Relaxed structures: R-3m CuAlO2(01-12) on I-42d CuInSe2(110)

6 cells of CuAlO2(01-12) on 2 of CuInSe2(110), with [2-1-10] along [1-10]; the film is strained by −1.3% and −3.8% in the plane and +1.6% along its normal. The learned potential PET-MAD placed the film on the substrate, for up to three pairs of terminations. DFT then relaxed up to 6 Å on each side of the interface, with the rest of the substrate held and the rest of the film rigid, and the same atoms of each slab alone.

The interface (48 Al, 70 Cu, 22 In, 96 O and 44 Se atoms), relaxed in r2SCAN+rVV10:
280
Lattice="4.7131 6.689 0 -9.4933 6.689 0 0 0 53.76" pbc="T T F"
Se -6.941 7.616 6.687
Se 0.162 7.616 6.687
Se -2.388 4.078 6.854
Se -4.778 10.767 6.854
In -9.012 6.515 7.558
In -1.908 6.515 7.558
Cu -6.826 9.763 7.575
Cu 0.277 9.763 7.575
Cu -6.184 6.815 8.796
Cu 0.919 6.815 8.796
Se -5.91 4.343 8.899
Se 1.193 4.343 8.899
In -1.187 3.265 9.001
In -3.577 9.954 9.001
Se -3.761 7.378 9.131
Se 3.342 7.378 9.131
Se -7.209 7.451 10.9
Se -0.106 7.451 10.9
In -4.744 3.377 11.023
In 2.359 3.377 11.023
Cu -2.399 6.683 11.007
Cu 4.705 6.683 11.007
Se -2.302 4.273 11.157
Se -4.692 10.962 11.157
Se -1.115 0.937 12.948
Se -3.506 7.626 12.948
Cu -1.195 3.345 13.071
In -5.942 6.689 13.071
In 1.161 6.689 13.071
Cu -3.585 10.034 13.071
Se 1.099 4.08 13.195
Se -1.291 10.769 13.195
Se -2.453 4.08 14.993
Se -4.843 10.769 14.993
In 0 0 15.117
Cu -4.747 3.344 15.117
Cu 2.357 3.344 15.117
In -2.39 6.689 15.117
Se -7.057 7.626 15.241
Se 0.046 7.626 15.241
Se -5.862 4.282 17.039
Se 1.241 4.282 17.039
In -1.195 3.345 17.163
Cu -5.942 6.689 17.163
Cu 1.161 6.689 17.163
In -3.585 10.034 17.163
Se -3.648 7.424 17.286
Se 3.455 7.424 17.286
Se -7.199 7.424 19.085
Se -0.096 7.424 19.085
Cu 0 0 19.208
In -4.747 3.344 19.208
In 2.357 3.344 19.208
Cu -2.39 6.689 19.208
Se -2.31 4.282 19.332
Se -4.701 10.971 19.332
Se -1.115 0.937 21.131
Se -3.506 7.626 21.131
Cu -1.195 3.345 21.254
In -5.942 6.689 21.254
In 1.161 6.689 21.254
Cu -3.585 10.034 21.254
Se 1.099 4.08 21.378
Se -1.291 10.769 21.378
Se -2.479 4.09 23.129
Se -4.883 10.743 23.14
Cu 2.306 3.366 23.346
In -2.418 6.693 23.32
Cu -0.04 10.025 23.298
In -4.746 13.351 23.278
Se -7.042 7.649 23.419
Se 0.02 7.628 23.403
Se -5.938 4.364 25.125
In -1.203 3.293 25.247
Se 1.213 4.297 25.293
Cu 1.093 6.697 25.325
In -3.612 9.979 25.279
Cu -5.902 6.771 25.362
Se 3.406 7.394 25.386
Se -3.567 7.382 25.57
Cu -9.264 6.623 26.987
Cu -1.931 6.492 27.197
In -0.194 10.079 27.25
Se -7.09 7.342 27.343
Se -2.378 4.163 27.399
Se 0.172 7.523 27.36
Se -4.705 10.995 27.395
In 2.245 3.297 27.474
O -1.274 0.919 29.126
O 0.355 3.154 29.146
O -6.006 4.252 29.061
O 1.88 5.31 29.154
O -4.411 6.471 29.21
O -2.853 8.707 29.188
Al -1.305 2.612 29.729
Al -6.07 6.01 29.701
Cu -9.307 6.58 29.667
Al 1.81 7.07 29.689
Cu -1.412 7.645 29.715
Al -2.946 10.405 29.737
Cu -2.942 5.482 29.765
Cu -4.592 3.265 29.93
Al 0.3 4.816 29.872
Al -4.404 8.131 29.863
Cu -7.737 8.796 29.881
Cu -6.164 11.026 29.856
O -7.824 5.531 30.208
O -3.086 2.2 30.252
O -1.474 4.416 30.302
O 0.068 6.615 30.304
O -6.222 7.785 30.327
O -4.689 9.964 30.32
O -0.936 2.348 31.592
O -5.696 5.686 31.582
O 2.204 6.809 31.581
O -2.537 10.167 31.59
O 0.65 4.564 31.666
O -4.092 7.915 31.677
Cu 0.497 1.326 32.143
Al -2.661 1.891 32.123
Cu -4.247 4.688 32.145
Al -7.41 5.245 32.122
Cu 3.648 5.804 32.133
Cu -1.108 9.137 32.147
Cu 2.087 3.554 32.195
Al -1.094 4.117 32.159
Al 0.489 6.362 32.152
Cu -2.649 6.898 32.169
Al -5.832 7.46 32.158
Al -4.26 9.703 32.16
O -2.81 3.663 32.696
O -1.222 5.887 32.711
O -7.555 7.008 32.695
O 0.337 8.129 32.697
O -5.971 9.233 32.721
O -4.409 11.477 32.692
O -2.237 1.596 33.993
O -0.67 3.822 34.007
O -6.985 4.942 33.994
O 0.908 6.06 34.006
O -5.416 7.166 34.007
O -3.838 9.407 34.008
Cu -0.796 0.583 34.55
Cu 0.775 2.813 34.55
Al -2.385 3.37 34.552
Cu -5.543 3.928 34.55
Cu 2.346 5.043 34.55
Al -0.814 5.599 34.552
Cu -3.972 6.158 34.55
Al -7.132 6.714 34.552
Al 0.757 7.829 34.552
Cu -2.401 8.387 34.55
Al -5.561 8.944 34.552
Al -3.99 11.173 34.552
O -4.107 2.923 35.093
O -2.536 5.153 35.093
O -8.854 6.267 35.093
O -0.965 7.382 35.093
O -7.283 8.497 35.093
O -5.712 10.727 35.093
O -2 3.092 36.407
O -0.429 5.322 36.407
O -6.747 6.437 36.407
O 1.142 7.551 36.407
O -5.176 8.666 36.407
O -3.605 10.896 36.407
Cu -0.562 2.087 36.946
Al -3.722 2.643 36.947
Cu 1.009 4.316 36.946
Al -2.151 4.873 36.947
Cu -5.309 5.431 36.946
Al -8.469 5.988 36.947
Cu 2.58 6.546 36.946
Al -0.58 7.103 36.947
Cu -3.738 7.661 36.946
Al -6.898 8.217 36.947
Cu -2.167 9.891 36.946
Al -5.327 10.447 36.947
O -3.873 4.426 37.488
O -2.302 6.656 37.488
O -8.62 7.771 37.488
O -0.731 8.886 37.488
O -7.048 10 37.488
O -5.477 12.23 37.488
O -3.337 2.366 38.803
O -1.766 4.596 38.803
O -8.084 5.71 38.803
O -0.195 6.825 38.803
O -6.512 7.94 38.803
O -4.941 10.17 38.803
Cu -1.899 1.36 39.342
Cu -0.328 3.59 39.342
Al -3.488 4.146 39.343
Cu -6.646 4.705 39.342
Cu 1.243 5.82 39.342
Al -1.917 6.376 39.343
Cu -5.075 6.934 39.342
Al -8.235 7.491 39.343
Al -0.346 8.606 39.343
Cu -3.504 9.164 39.342
Al -6.663 9.721 39.343
Al -5.092 11.95 39.343
O -0.463 0.355 39.884
O 1.108 2.585 39.884
O -5.21 3.7 39.884
O 2.679 4.815 39.884
O -3.639 5.929 39.884
O -2.068 8.159 39.884
O -3.103 3.869 41.199
O -1.532 6.099 41.199
O -7.849 7.214 41.199
O 0.039 8.328 41.199
O -6.278 9.443 41.199
O -4.707 11.673 41.199
Al -0.078 0.076 41.739
Al 1.493 2.305 41.739
Cu -1.665 2.864 41.737
Al -4.825 3.42 41.739
Al 3.064 4.535 41.739
Cu -0.094 5.093 41.737
Al -3.254 5.65 41.739
Cu -6.412 6.208 41.737
Cu 1.477 7.323 41.737
Al -1.683 7.879 41.739
Cu -4.84 8.438 41.737
Cu -3.269 10.668 41.737
O -0.224 1.847 42.279
O 1.347 4.077 42.279
O -4.971 5.192 42.279
O 2.918 6.306 42.279
O -3.4 7.421 42.279
O -1.829 9.651 42.279
O -4.424 3.138 43.601
O -2.853 5.368 43.601
O -9.171 6.483 43.601
O -1.282 7.598 43.601
O -7.6 8.712 43.601
O -6.029 10.942 43.601
Al 0.184 1.559 44.142
Cu -2.99 2.129 44.12
Al 1.755 3.789 44.142
Cu -1.419 4.359 44.12
Al -4.563 4.904 44.142
Cu -7.737 5.474 44.12
Al 3.326 6.019 44.142
Cu 0.152 6.589 44.12
Al -2.992 7.133 44.142
Cu -6.166 7.703 44.12
Al -1.421 9.363 44.142
Cu -4.595 9.933 44.12
O -1.548 1.111 44.625
O 0.024 3.34 44.625
O -6.294 4.455 44.625
O 1.595 5.57 44.625
O -4.723 6.685 44.625
O -3.152 8.915 44.625
O 0.523 1.318 46.086
O 2.095 3.548 46.086
O -4.223 4.663 46.086
O 3.665 5.778 46.086
O -2.652 6.893 46.086
O -1.081 9.122 46.086
Al -1.3 0.936 46.464
Al 0.271 3.166 46.464
Al -6.047 4.281 46.464
Al 1.842 5.395 46.464
Al -4.476 6.51 46.464
Al -2.905 8.74 46.464
Cu -2.751 3.628 46.558
Cu -1.181 5.858 46.558
Cu -7.498 6.973 46.558
Cu 0.391 8.087 46.558
Cu -5.927 9.202 46.558
Cu -4.356 11.432 46.558
O -1.308 2.61 47.08
O 0.263 4.839 47.08
O -6.055 5.954 47.08
O 1.834 7.069 47.08
O -4.484 8.184 47.08
O -2.913 10.414 47.08

The strained slab of R-3m CuAlO2(01-12) alone (48 Al, 48 Cu and 96 O atoms), relaxed in r2SCAN+rVV10:
192
Lattice="4.7131 6.689 0 -9.4933 6.689 0 0 0 32" pbc="T T F"
O -1.188 0.858 7.063
O 0.384 3.087 7.063
O -5.934 4.202 7.063
O 1.954 5.317 7.063
O -4.364 6.432 7.063
O -2.792 8.662 7.063
Cu -4.496 3.189 7.606
Cu -2.925 5.419 7.606
Cu -9.243 6.534 7.606
Cu -1.354 7.648 7.606
Cu -7.672 8.763 7.606
Cu -6.101 10.993 7.606
Al -1.193 2.53 7.682
Al 0.378 4.759 7.682
Al -5.94 5.874 7.682
Al 1.949 6.989 7.682
Al -4.368 8.104 7.682
Al -2.797 10.334 7.682
O -3.022 2.151 8.062
O -1.452 4.381 8.062
O -7.77 5.495 8.062
O 0.119 6.61 8.062
O -6.198 7.725 8.062
O -4.627 9.955 8.062
O -0.94 2.352 9.51
O 0.631 4.581 9.509
O -5.687 5.696 9.51
O 2.202 6.811 9.509
O -4.116 7.926 9.509
O -2.545 10.155 9.509
Cu 0.501 1.336 10.026
Al -2.672 1.904 9.998
Cu 2.073 3.566 10.026
Al -1.101 4.134 9.998
Cu -4.245 4.681 10.026
Al -7.419 5.248 9.998
Cu 3.644 5.796 10.026
Al 0.47 6.363 9.998
Cu -2.674 6.911 10.026
Al -5.848 7.478 9.998
Cu -1.103 9.14 10.026
Al -4.277 9.708 9.998
O -2.809 3.669 10.541
O -1.238 5.899 10.541
O -7.556 7.013 10.541
O 0.333 8.128 10.541
O -5.984 9.243 10.541
O -4.414 11.473 10.541
O -2.256 1.611 11.86
O -0.686 3.841 11.859
O -7.003 4.955 11.86
O 0.886 6.07 11.86
O -5.432 7.185 11.86
O -3.861 9.415 11.86
Cu -0.813 0.596 12.404
Cu 0.758 2.826 12.404
Al -2.402 3.382 12.406
Cu -5.56 3.941 12.404
Cu 2.329 5.055 12.404
Al -0.831 5.612 12.406
Cu -3.989 6.17 12.404
Al -7.149 6.727 12.406
Al 0.74 7.842 12.406
Cu -2.418 8.4 12.404
Al -5.578 8.956 12.406
Al -4.006 11.186 12.406
O -4.124 2.935 12.947
O -2.553 5.165 12.947
O -8.87 6.28 12.947
O -0.982 7.395 12.947
O -7.299 8.51 12.947
O -5.728 10.739 12.947
O -2.017 3.105 14.261
O -0.446 5.334 14.261
O -6.763 6.449 14.261
O 1.125 7.564 14.261
O -5.192 8.679 14.261
O -3.621 10.909 14.261
Cu -0.579 2.099 14.8
Al -3.739 2.656 14.802
Cu 0.992 4.329 14.8
Al -2.168 4.886 14.802
Cu -5.326 5.444 14.8
Al -8.486 6 14.802
Cu 2.563 6.559 14.8
Al -0.597 7.115 14.802
Cu -3.755 7.673 14.8
Al -6.914 8.23 14.802
Cu -2.184 9.903 14.8
Al -5.343 10.46 14.802
O -3.89 4.439 15.342
O -2.319 6.668 15.342
O -8.636 7.783 15.342
O -0.748 8.898 15.342
O -7.065 10.013 15.342
O -5.494 12.243 15.342
O -3.354 2.378 16.657
O -1.783 4.608 16.657
O -8.1 5.723 16.657
O -0.212 6.838 16.657
O -6.529 7.953 16.657
O -4.958 10.182 16.657
Cu -1.916 1.373 17.196
Cu -0.345 3.603 17.196
Al -3.505 4.159 17.197
Cu -6.662 4.717 17.196
Cu 1.226 5.832 17.196
Al -1.934 6.389 17.197
Cu -5.091 6.947 17.196
Al -8.251 7.504 17.197
Al -0.362 8.618 17.197
Cu -3.52 9.177 17.196
Al -6.68 9.733 17.197
Al -5.109 11.963 17.197
O -0.48 0.368 17.738
O 1.091 2.598 17.738
O -5.226 3.712 17.738
O 2.662 4.827 17.738
O -3.655 5.942 17.738
O -2.084 8.172 17.738
O -3.119 3.882 19.053
O -1.548 6.111 19.053
O -7.866 7.226 19.053
O 0.023 8.341 19.053
O -6.295 9.456 19.053
O -4.724 11.686 19.053
Al -0.095 0.088 19.593
Al 1.476 2.318 19.593
Cu -1.682 2.876 19.591
Al -4.841 3.433 19.593
Al 3.047 4.548 19.593
Cu -0.111 5.106 19.591
Al -3.27 5.662 19.593
Cu -6.428 6.221 19.591
Cu 1.46 7.336 19.591
Al -1.699 7.892 19.593
Cu -4.857 8.45 19.591
Cu -3.286 10.68 19.591
O -0.241 1.86 20.134
O 1.33 4.089 20.134
O -4.988 5.204 20.134
O 2.901 6.319 20.134
O -3.417 7.434 20.134
O -1.846 9.664 20.134
O -4.441 3.151 21.455
O -2.87 5.38 21.455
O -9.188 6.495 21.455
O -1.299 7.61 21.455
O -7.617 8.725 21.455
O -6.046 10.955 21.455
Al 0.167 1.572 21.996
Cu -3.007 2.142 21.974
Al 1.738 3.801 21.996
Cu -1.436 4.372 21.974
Al -4.58 4.916 21.996
Cu -7.753 5.486 21.974
Al 3.309 6.031 21.996
Cu 0.135 6.601 21.974
Al -3.009 7.146 21.996
Cu -6.182 7.716 21.974
Al -1.438 9.376 21.996
Cu -4.611 9.946 21.974
O -1.564 1.123 22.479
O 0.007 3.353 22.479
O -6.311 4.468 22.479
O 1.578 5.583 22.479
O -4.74 6.698 22.479
O -3.169 8.927 22.479
O 0.507 1.331 23.94
O 2.078 3.561 23.94
O -4.24 4.676 23.94
O 3.649 5.79 23.94
O -2.669 6.905 23.94
O -1.098 9.135 23.94
Al -1.317 0.949 24.318
Al 0.254 3.178 24.318
Al -6.064 4.293 24.318
Al 1.825 5.408 24.318
Al -4.493 6.523 24.318
Al -2.922 8.753 24.318
Cu -2.768 3.641 24.412
Cu -1.197 5.87 24.412
Cu -7.515 6.985 24.412
Cu 0.374 8.1 24.412
Cu -5.944 9.215 24.412
Cu -4.373 11.444 24.412
O -1.325 2.622 24.934
O 0.246 4.852 24.934
O -6.072 5.967 24.934
O 1.817 7.082 24.934
O -4.501 8.197 24.934
O -2.93 10.426 24.934
